Relaxed point defects in Ge2TeSe (R-3m)

Each is one defect in a periodic cell, named by the atoms that it adds and removes. Nearby atoms may have rearranged, and its site needn't be the most stable one. Unless it was free, the lattice is the bulk crystal's, which may come from another functional.

One Ge vacancy (Ge31Se16Te16), relaxed in r2SCAN:
63
Lattice="8.2159 -4.7434 -6.6734 0 9.4869 -6.6734 8.2159 4.7434 6.6734" pbc="T T T"
Ge 10.106 5.835 -11.403
Se 6.26 3.614 -10.129
Ge 10.108 1.132 -8.372
Ge 12.079 4.68 -8.414
Ge 10.092 8.121 -8.414
Ge 6.034 8.188 -8.372
Ge 14.232 8.217 -8.388
Te 6.247 -1.103 -6.733
Te 4.196 2.422 -6.703
Te 8.33 2.42 -6.691
Te 2.169 5.962 -6.733
Te 6.261 6.004 -6.691
Te 10.332 5.965 -6.671
Ge 8.133 0.096 -4.999
Ge 4.149 6.996 -4.999
Ge 12.188 -0.063 -4.869
Ge 6.05 3.493 -4.877
Ge 10.145 3.455 -4.891
Ge 14.252 3.5 -4.872
Ge 8.065 7.058 -4.891
Ge 12.285 7.093 -4.873
Ge 6.039 10.586 -4.869
Ge 10.157 10.592 -4.872
Ge 16.252 7.131 -4.834
Ge 14.301 10.509 -4.834
Se 4.261 -2.292 -3.369
Se 8.379 -2.325 -3.353
Se 2.211 1.276 -3.378
Se 6.3 1.325 -3.391
Se 10.429 1.258 -3.37
Se 0.145 4.836 -3.369
Se 4.297 4.794 -3.391
Se 8.356 4.824 -3.378
Se 12.494 4.836 -3.368
Se 2.176 8.419 -3.353
Se 6.304 8.403 -3.37
Se 10.435 8.402 -3.368
Ge 3.984 2.3 -1.75
Ge 8.081 2.301 -1.725
Ge 12.203 2.307 -1.727
Ge 16.299 2.307 -1.723
Ge 6.033 5.848 -1.725
Ge 10.124 5.845 -1.736
Ge 14.244 5.872 -1.735
Ge 8.099 9.415 -1.727
Ge 12.208 9.4 -1.735
Ge 10.148 12.962 -1.723
Te 8.301 0.046 -0.027
Te 0.092 0.053 -0.017
Te 4.2 0.056 -0.029
Te 12.418 0.057 -0.03
Te 2.148 3.609 -0.029
Te 6.26 3.614 -0.02
Te 10.363 3.61 -0.028
Te 4.191 7.166 -0.027
Te 8.308 7.17 -0.028
Te 6.258 10.725 -0.03
Ge 8.101 4.677 1.814
Ge 12.222 4.651 1.815
Ge 10.139 8.259 1.815
Se 4.231 2.443 3.303
Se 8.371 2.463 3.294
Se 6.319 6.018 3.294

P in place of one Se atom (Ge24PSe11Te12, charge -1), loosely relaxed in r2SCAN:
48
Lattice="-8.2159 2.3717 -6.6734 -2.054 -8.301 -6.6734 -10.2698 1.1859 6.6734" pbc="T T T"
Se -10.388 -3.614 -10.107
Ge -10.199 -5.904 -8.378
Ge -6.067 -5.921 -8.361
Ge -12.267 -2.337 -8.35
Ge -8.153 -2.309 -8.359
Te -16.536 -4.791 -6.758
Te -4.189 -4.799 -6.751
Te -12.436 -4.793 -6.747
Te -8.316 -4.792 -6.729
Te -10.371 -1.245 -6.734
Te -6.26 -1.214 -6.749
Ge -6.043 -3.507 -4.88
Ge -4.024 -7.058 -4.82
Ge -18.398 -3.516 -4.81
Ge -14.296 -3.517 -4.799
Ge -12.239 0.038 -4.795
Ge -8.118 0.029 -4.82
Ge -8.272 -6.986 -4.693
Ge -10.177 -3.673 -4.707
Se -14.496 -5.985 -3.41
P -10.342 -5.97 -3.388
Se -6.306 -5.97 -3.414
Se -8.338 -2.456 -3.413
Se -16.556 -2.432 -3.416
Se -12.447 -2.449 -3.416
Se -4.211 -2.425 -3.438
Se -14.517 1.139 -3.413
Se -10.395 1.124 -3.418
Se -6.283 1.123 -3.432
Ge -12.106 -4.808 -1.806
Ge -16.368 2.553 -1.795
Ge -8.174 -4.731 -1.739
Ge -14.294 -1.151 -1.703
Ge -10.195 -1.158 -1.706
Ge -6.088 -1.163 -1.681
Ge -12.25 2.402 -1.7
Ge -2.044 -1.178 -1.644
Te -10.366 -3.619 -0.09
Te -6.267 -3.612 -0.083
Te -8.309 -0.066 -0.073
Te -4.209 -0.056 -0.071
Te -0.108 -0.057 -0.071
Te -12.416 -0.047 -0.079
Ge -12.223 -2.319 1.857
Ge -8.138 -2.336 1.878
Ge -14.27 1.225 1.855
Ge -10.04 1.302 1.948
Se -10.38 -1.248 3.263

Ga in place of one Ge atom (GaGe23Se12Te12, charge -1), relaxed in r2SCAN:
48
Lattice="-8.2159 2.3717 -6.6734 -2.054 -8.301 -6.6734 -10.2698 1.1859 6.6734" pbc="T T T"
Se -10.157 -3.474 -9.928
Ge -6.254 -5.971 -8.544
Ga -10.309 -5.946 -8.544
Ge -12.434 -2.423 -8.529
Ge -8.307 -2.419 -8.546
Te -20.46 -4.706 -6.589
Te -16.353 -4.709 -6.615
Te -12.249 -4.694 -6.599
Te -8.156 -4.709 -6.598
Te -14.304 -1.148 -6.614
Te -10.197 -1.149 -6.6
Te -6.092 -1.143 -6.577
Ge -8.308 -7.154 -4.982
Ge -4.199 -7.182 -4.964
Ge -18.537 -3.581 -4.995
Ge -14.423 -3.601 -5.024
Ge -10.362 -3.598 -4.983
Ge -6.261 -3.602 -4.981
Ge -12.372 -0.021 -4.959
Ge -8.336 -0.031 -4.962
Se -10.243 1.197 -3.284
Se -6.025 1.23 -3.259
Se -14.276 -5.873 -3.239
Se -10.17 -5.879 -3.24
Se -6.054 -5.881 -3.242
Se -16.344 -2.317 -3.238
Se -12.245 -2.311 -3.241
Se -8.107 -2.316 -3.244
Se -3.999 -2.314 -3.244
Se -14.284 1.215 -3.24
Ge -8.319 -4.795 -1.853
Ge -10.413 -1.189 -1.879
Ge -6.264 -1.25 -1.858
Ge -2.162 -1.238 -1.857
Ge -16.542 2.313 -1.851
Ge -12.407 2.268 -1.882
Ge -12.441 -4.793 -1.847
Ge -14.502 -1.247 -1.843
Te -14.298 -3.526 0.091
Te -10.194 -3.515 0.058
Te -12.251 0.032 0.061
Te -8.131 0.039 0.066
Te -4.031 0.041 0.07
Ge -12.385 -2.438 1.71
Ge -8.279 -2.386 1.651
Ge -10.341 1.148 1.656
Ge -14.471 1.177 1.714
Se -10.164 -1.134 3.43

Ga in place of one Ge atom (GaGe23Se12Te12, charge +1), relaxed in r2SCAN:
48
Lattice="-8.2159 2.3717 -6.6734 -2.054 -8.301 -6.6734 -10.2698 1.1859 6.6734" pbc="T T T"
Se -10.371 -3.659 -10.063
Ga -10.196 -5.944 -8.434
Ge -6.106 -5.88 -8.406
Ge -12.235 -2.362 -8.383
Ge -8.119 -2.365 -8.419
Te -8.318 -4.781 -6.798
Te -6.262 -1.228 -6.751
Te -16.502 -4.774 -6.736
Te -12.394 -4.776 -6.732
Te -4.22 -4.779 -6.75
Te -10.363 -1.207 -6.738
Ge -12.468 -0.127 -5.039
Ge -8.118 -7.073 -4.848
Ge -3.962 -7.106 -4.812
Ge -14.287 -3.56 -4.802
Ge -18.394 -3.506 -4.821
Ge -10.171 -3.513 -4.846
Ge -6.067 -3.507 -4.799
Ge -8.147 0.1 -4.806
Se -14.461 -5.984 -3.432
Se -10.346 -5.952 -3.408
Se -6.301 -5.948 -3.423
Se -16.53 -2.409 -3.426
Se -12.459 -2.442 -3.446
Se -8.318 -2.442 -3.427
Se -4.228 -2.427 -3.388
Se -14.521 1.139 -3.429
Se -6.333 1.185 -3.374
Se -10.03 1.351 -3.187
Ge -8.182 -4.752 -1.779
Ge -12.252 -4.697 -1.675
Ge -14.341 -1.16 -1.682
Ge -10.153 -1.153 -1.698
Ge -6.088 -1.132 -1.7
Ge -1.983 -1.148 -1.682
Ge -16.341 2.385 -1.691
Ge -12.229 2.43 -1.691
Te -10.34 -3.579 -0.062
Te -6.238 -3.58 -0.061
Te -12.396 -0.031 -0.078
Te -8.288 -0.025 -0.056
Te -4.18 -0.044 -0.062
Te -0.071 -0.029 -0.057
Ge -12.205 -2.266 1.813
Ge -14.196 1.202 1.799
Ge -8.156 -2.306 1.887
Ge -10.145 1.251 1.863
Se -10.374 -1.208 3.242

Ga in place of one Ge atom (GaGe23Se12Te12, atomic moments summing to 0.7 μB), relaxed in r2SCAN:
48
Lattice="-8.2159 2.3717 -6.6734 -2.054 -8.301 -6.6734 -10.2698 1.1859 6.6734" pbc="T T T"
Se -10.164 -3.559 -9.897
Ga -10.368 -5.966 -8.583
Ge -6.291 -5.96 -8.536
Ge -8.32 -2.451 -8.539
Ge -12.446 -2.424 -8.528
Te -20.47 -4.71 -6.609
Te -16.363 -4.715 -6.613
Te -12.232 -4.704 -6.621
Te -8.158 -4.714 -6.629
Te -14.307 -1.148 -6.627
Te -10.195 -1.145 -6.614
Ge -8.3 -7.164 -4.986
Ge -4.186 -7.175 -4.978
Ge -18.581 -3.598 -4.975
Ge -14.447 -3.616 -4.986
Ge -10.358 -3.587 -4.984
Ge -6.253 -3.599 -4.987
Ge -12.39 -0.032 -5.006
Ge -8.32 -0.025 -4.975
Se -14.279 -5.881 -3.261
Se -10.17 -5.877 -3.255
Se -6.076 -5.868 -3.257
Se -16.345 -2.32 -3.266
Se -12.206 -2.322 -3.252
Se -8.118 -2.333 -3.257
Se -10.177 1.226 -3.277
Se -14.273 1.252 -3.251
Se -4.033 -2.331 -3.243
Se -6.112 1.272 -3.22
Ge -12.441 -4.8 -1.863
Ge -8.33 -4.801 -1.864
Ge -14.509 -1.248 -1.858
Ge -10.382 -1.235 -1.855
Ge -6.283 -1.245 -1.855
Ge -2.175 -1.248 -1.864
Ge -16.551 2.315 -1.865
Ge -12.43 2.31 -1.853
Te -14.306 -3.522 0.054
Te -10.2 -3.516 0.068
Te -16.358 0.037 0.052
Te -12.261 0.029 0.075
Te -4.035 0.038 0.059
Te -8.135 0.053 0.05
Ge -12.406 -2.412 1.668
Ge -8.309 -2.389 1.688
Ge -14.451 1.139 1.665
Ge -10.342 1.154 1.685
Se -10.174 -1.128 3.411

One interstitial H atom (Ge24HSe12Te12, charge +1), loosely relaxed in r2SCAN:
49
Lattice="-8.2159 2.3717 -6.6734 -2.054 -8.301 -6.6734 -10.2698 1.1859 6.6734" pbc="T T T"
Se -10.418 -3.608 -10.073
Ge -6.093 -5.916 -8.398
Ge -12.266 -2.302 -8.396
Ge -8.181 -2.29 -8.363
Ge -10.384 -5.655 -8.147
Te -16.527 -4.769 -6.757
Te -4.204 -4.775 -6.768
Te -6.288 -1.21 -6.764
Te -12.512 -4.731 -6.72
Te -8.316 -4.72 -6.719
Te -10.393 -1.19 -6.75
Ge -18.366 -3.489 -4.878
Ge -8.113 -0.031 -4.934
Ge -8.134 -7.078 -4.815
Ge -4.015 -7.087 -4.804
Ge -10.149 -3.495 -4.828
Ge -6.049 -3.497 -4.834
Ge -14.371 -3.402 -4.761
Ge -12.26 0.089 -4.807
Se -6.165 1.038 -3.626
Se -8.319 -2.413 -3.467
Se -4.207 -2.421 -3.46
Se -14.502 -5.976 -3.448
Se -10.399 -5.958 -3.437
Se -6.289 -5.973 -3.443
Se -16.563 -2.386 -3.448
Se -12.495 -2.368 -3.416
Se -14.512 1.171 -3.433
Se -10.417 1.169 -3.431
H -7.326 1.701 -2.664
Ge -12.257 2.391 -1.766
Ge -12.242 -4.712 -1.706
Ge -8.128 -4.728 -1.701
Ge -14.281 -1.186 -1.716
Ge -6.073 -1.157 -1.702
Ge -10.147 -1.145 -1.739
Ge -1.994 -1.127 -1.701
Ge -16.376 2.433 -1.698
Te -10.36 -3.577 -0.107
Te -6.267 -3.583 -0.08
Te -12.384 -0.054 -0.108
Te -8.317 -0.007 -0.102
Te -4.21 -0.018 -0.084
Te -0.107 -0.016 -0.088
Ge -12.213 -2.322 1.842
Ge -8.138 -2.273 1.844
Ge -14.151 1.15 1.772
Ge -10.162 1.227 1.864
Se -10.401 -1.22 3.23

One interstitial H atom (Ge24HSe12Te12, charge -1), loosely relaxed in r2SCAN:
49
Lattice="-8.2159 2.3717 -6.6734 -2.054 -8.301 -6.6734 -10.2698 1.1859 6.6734" pbc="T T T"
Se -10.382 -3.597 -10.099
Ge -12.217 -2.329 -8.438
Ge -10.199 -5.902 -8.342
Ge -6.133 -5.918 -8.267
Ge -8.138 -2.358 -8.313
Te -12.404 -4.78 -6.767
Te -10.32 -1.21 -6.792
Te -8.324 -4.782 -6.708
Te -4.243 -4.812 -6.674
Te -16.452 -4.755 -6.636
Ge -3.976 -7.096 -4.85
Ge -18.394 -3.521 -4.801
Ge -14.313 -3.526 -4.802
Ge -10.232 -3.463 -4.799
Ge -6.079 -3.464 -4.845
Ge -12.215 -0.015 -4.797
Ge -8.116 0.049 -4.825
Ge -8.176 -7.096 -4.425
Se -10.62 -5.809 -3.484
Se -14.437 0.843 -3.497
Se -14.505 -5.961 -3.416
Se -6.186 -5.924 -3.401
Se -16.516 -2.461 -3.421
Se -12.434 -2.429 -3.413
Se -8.357 -2.423 -3.414
Se -4.211 -2.431 -3.421
Se -10.394 1.111 -3.414
Se -6.265 1.129 -3.423
H -8.569 -7.309 -2.732
Ge -16.065 2.564 -1.892
Ge -12.301 -4.69 -1.692
Ge -8.109 -4.72 -1.696
Ge -14.311 -1.202 -1.685
Ge -10.196 -1.152 -1.669
Ge -6.092 -1.151 -1.67
Ge -12.23 2.432 -1.694
Ge -2.002 -1.126 -1.646
Te -10.377 -3.62 -0.08
Te -6.237 -3.608 -0.09
Te -16.49 -0.025 -0.082
Te -12.437 -0.043 -0.077
Te -0.068 -0.023 -0.074
Te -4.197 -0.067 -0.036
Te -8.301 -0.042 -0.05
Ge -8.152 -2.449 1.827
Ge -10.302 1.253 1.834
Ge -12.186 -2.303 1.877
Ge -14.294 1.224 1.876
Se -10.376 -1.23 3.254

One interstitial H atom (Ge24HSe12Te12, atomic moments summing to 0.6 μB), relaxed in r2SCAN:
49
Lattice="-8.2159 2.3717 -6.6734 -2.054 -8.301 -6.6734 -10.2698 1.1859 6.6734" pbc="T T T"
Se -10.385 -3.609 -10.069
Ge -10.212 -5.916 -8.338
Ge -6.101 -5.896 -8.336
Ge -8.136 -2.368 -8.341
Ge -12.229 -2.349 -8.315
Te -4.189 -4.784 -6.751
Te -6.245 -1.22 -6.753
Te -16.496 -4.775 -6.707
Te -12.422 -4.817 -6.72
Te -8.291 -4.78 -6.741
Te -14.398 -1.187 -6.652
Te -10.334 -1.217 -6.725
Ge -3.996 -7.09 -4.796
Ge -8.097 -7.041 -4.754
Ge -18.386 -3.52 -4.786
Ge -14.25 -3.522 -4.806
Ge -10.121 -3.508 -4.754
Ge -6.056 -3.51 -4.786
Ge -12.235 0.029 -4.818
Ge -8.117 0.055 -4.801
H -11.333 -6.54 -4.076
Se -14.493 -6.036 -3.452
Se -6.25 -5.956 -3.399
Se -16.537 -2.419 -3.399
Se -12.427 -2.428 -3.405
Se -8.289 -2.406 -3.402
Se -4.216 -2.418 -3.383
Se -14.489 1.147 -3.4
Se -10.358 1.147 -3.403
Se -6.272 1.133 -3.4
Se -10.033 -5.772 -3.177
Ge -12.2 -4.693 -1.651
Ge -14.355 -1.197 -1.739
Ge -10.193 -1.154 -1.693
Ge -1.985 -1.157 -1.672
Ge -16.315 2.429 -1.657
Ge -12.236 2.391 -1.696
Ge -8.112 -4.708 -1.64
Ge -6.075 -1.147 -1.643
Te -12.466 -0.074 -0.112
Te -0.071 -0.026 -0.064
Te -10.338 -3.581 -0.031
Te -8.344 -0.036 -0.045
Te -4.179 -0.021 -0.047
Ge -10.509 1.019 1.71
Ge -12.261 -2.37 1.882
Ge -8.099 -2.312 1.871
Ge -14.323 1.211 1.885
Se -10.44 -1.22 3.22

One Se vacancy (Ge24Se11Te12), loosely relaxed in r2SCAN:
47
Lattice="-8.2159 2.3717 -6.6734 -2.054 -8.301 -6.6734 -10.2698 1.1859 6.6734" pbc="T T T"
Se -10.354 -3.634 -10.085
Ge -10.184 -5.906 -8.354
Ge -12.247 -2.283 -8.404
Ge -8.171 -2.306 -8.415
Ge -6.198 -5.778 -8.311
Te -4.168 -4.788 -6.758
Te -16.505 -4.806 -6.749
Te -12.419 -4.833 -6.716
Te -8.302 -4.779 -6.722
Te -10.333 -1.253 -6.742
Ge -7.959 -7.127 -4.891
Ge -5.961 -3.638 -4.875
Ge -14.313 -3.508 -4.852
Ge -12.254 0.083 -4.862
Ge -3.999 -7.064 -4.817
Ge -18.385 -3.5 -4.835
Ge -8.162 0.107 -4.803
Ge -10.325 -3.513 -4.674
Se -14.457 -5.952 -3.457
Se -6.156 -6.034 -3.479
Se -4.183 -2.508 -3.42
Se -16.523 -2.422 -3.445
Se -12.416 -2.431 -3.438
Se -8.392 -2.391 -3.399
Se -14.426 1.089 -3.45
Se -10.367 1.139 -3.424
Se -6.265 1.117 -3.422
Ge -12.172 -4.775 -2.021
Ge -8.275 -4.637 -1.755
Ge -1.891 -1.259 -1.691
Ge -10.149 -1.182 -1.723
Ge -6.224 -1.085 -1.655
Ge -12.262 2.369 -1.67
Ge -14.294 -1.115 -1.623
Ge -16.366 2.32 -1.63
Te -10.368 -3.648 -0.161
Te -6.267 -3.621 -0.114
Te -16.499 -0.011 -0.1
Te -4.199 -0.03 -0.065
Te -12.358 -0.037 -0.002
Te -8.321 -0.033 -0.043
Ge -8.093 -2.322 1.823
Ge -14.247 1.256 1.825
Ge -12.281 -2.296 1.925
Ge -10.173 1.601 2.107
Se -10.394 -1.25 3.28
Te -10.302 1.143 6.553

One Te vacancy (Ge32Se16Te15), relaxed in r2SCAN:
63
Lattice="8.2159 -4.7434 -6.6734 0 9.4869 -6.6734 8.2159 4.7434 6.6734" pbc="T T T"
Ge 8.216 -2.255 -8.275
Ge 8.216 4.743 -8.274
Ge 2.155 8.243 -8.275
Ge 14.277 8.243 -8.275
Te 6.179 -1.215 -6.673
Te 4.108 2.372 -6.673
Te 8.216 2.395 -6.669
Te 6.182 5.918 -6.669
Te 10.249 5.918 -6.669
Te 2.037 5.958 -6.673
Ge 6.247 3.607 -5.034
Ge 10.185 3.607 -5.034
Ge 8.216 7.017 -5.034
Ge 8.216 -0.071 -4.85
Ge 4.118 0.115 -4.783
Ge 12.314 0.115 -4.783
Ge 2.159 3.508 -4.783
Ge 14.273 3.508 -4.783
Ge 4.046 7.151 -4.85
Ge 12.386 7.151 -4.85
Ge 6.257 10.607 -4.783
Ge 10.175 10.607 -4.783
Se 2.187 1.263 -3.385
Se 14.245 1.263 -3.385
Se 8.216 11.705 -3.385
Se 4.108 -2.372 -3.337
Se 8.216 -2.218 -3.288
Se 6.122 1.117 -3.337
Se 10.309 1.117 -3.337
Se 0 4.743 -3.337
Se 4.029 4.743 -3.337
Se 8.216 4.743 -3.337
Se 12.403 4.743 -3.337
Se 2.187 8.224 -3.288
Se 14.245 8.224 -3.288
Se 6.122 8.37 -3.337
Se 10.309 8.37 -3.337
Ge 6.257 -1.12 -1.891
Ge 10.175 -1.12 -1.891
Ge 2.159 5.979 -1.891
Ge 14.273 5.979 -1.891
Ge 4.118 9.371 -1.891
Ge 12.314 9.371 -1.891
Ge 4.046 2.336 -1.824
Ge 12.386 2.336 -1.824
Ge 8.216 9.558 -1.824
Ge 8.216 2.47 -1.64
Ge 6.247 5.88 -1.64
Ge 10.185 5.88 -1.64
Te 4.075 0 0
Te 8.216 0 0
Te 12.357 0 0
Te 2.037 3.529 0
Te 6.182 3.569 -0.004
Te 10.249 3.569 -0.004
Te 4.108 7.115 0
Te 8.216 7.092 -0.004
Te 6.179 10.702 0
Ge 2.155 1.244 1.602
Ge 14.277 1.244 1.602
Ge 8.216 4.743 1.6
Ge 8.216 11.742 1.602
Se 4.108 2.372 3.337

As in place of one Se atom (AsGe24Se11Te12, charge -1), loosely relaxed in r2SCAN:
48
Lattice="-8.2159 2.3717 -6.6734 -2.054 -8.301 -6.6734 -10.2698 1.1859 6.6734" pbc="T T T"
Se -10.383 -3.619 -10.107
Ge -10.201 -5.905 -8.369
Ge -6.084 -5.92 -8.358
Ge -12.27 -2.339 -8.356
Ge -8.162 -2.322 -8.354
Te -16.523 -4.786 -6.738
Te -12.418 -4.789 -6.734
Te -8.311 -4.785 -6.731
Te -4.188 -4.796 -6.733
Te -10.368 -1.239 -6.727
Te -6.26 -1.217 -6.735
Ge -6.049 -3.508 -4.868
Ge -4.015 -7.062 -4.826
Ge -18.395 -3.514 -4.817
Ge -14.292 -3.518 -4.811
Ge -12.232 0.044 -4.81
Ge -8.115 0.033 -4.827
Ge -8.211 -7.004 -4.737
Ge -10.164 -3.613 -4.749
Se -14.496 -5.99 -3.424
As -10.343 -5.974 -3.388
Se -6.295 -5.974 -3.416
Se -16.555 -2.433 -3.418
Se -12.452 -2.434 -3.424
Se -8.335 -2.449 -3.416
Se -4.21 -2.428 -3.443
Se -14.507 1.123 -3.424
Se -10.394 1.122 -3.425
Se -6.283 1.13 -3.433
Ge -12.165 -4.783 -1.756
Ge -8.168 -4.732 -1.727
Ge -14.312 -1.162 -1.692
Ge -10.196 -1.166 -1.699
Ge -6.095 -1.169 -1.69
Ge -2.037 -1.177 -1.659
Ge -12.26 2.404 -1.698
Ge -16.373 2.494 -1.75
Te -10.356 -3.606 -0.07
Te -6.246 -3.599 -0.056
Te -0.105 -0.052 -0.061
Te -12.413 -0.047 -0.077
Te -8.306 -0.049 -0.066
Te -4.208 -0.047 -0.059
Ge -12.222 -2.321 1.851
Ge -8.135 -2.333 1.867
Ge -14.272 1.226 1.851
Ge -10.121 1.254 1.893
Se -10.386 -1.247 3.247
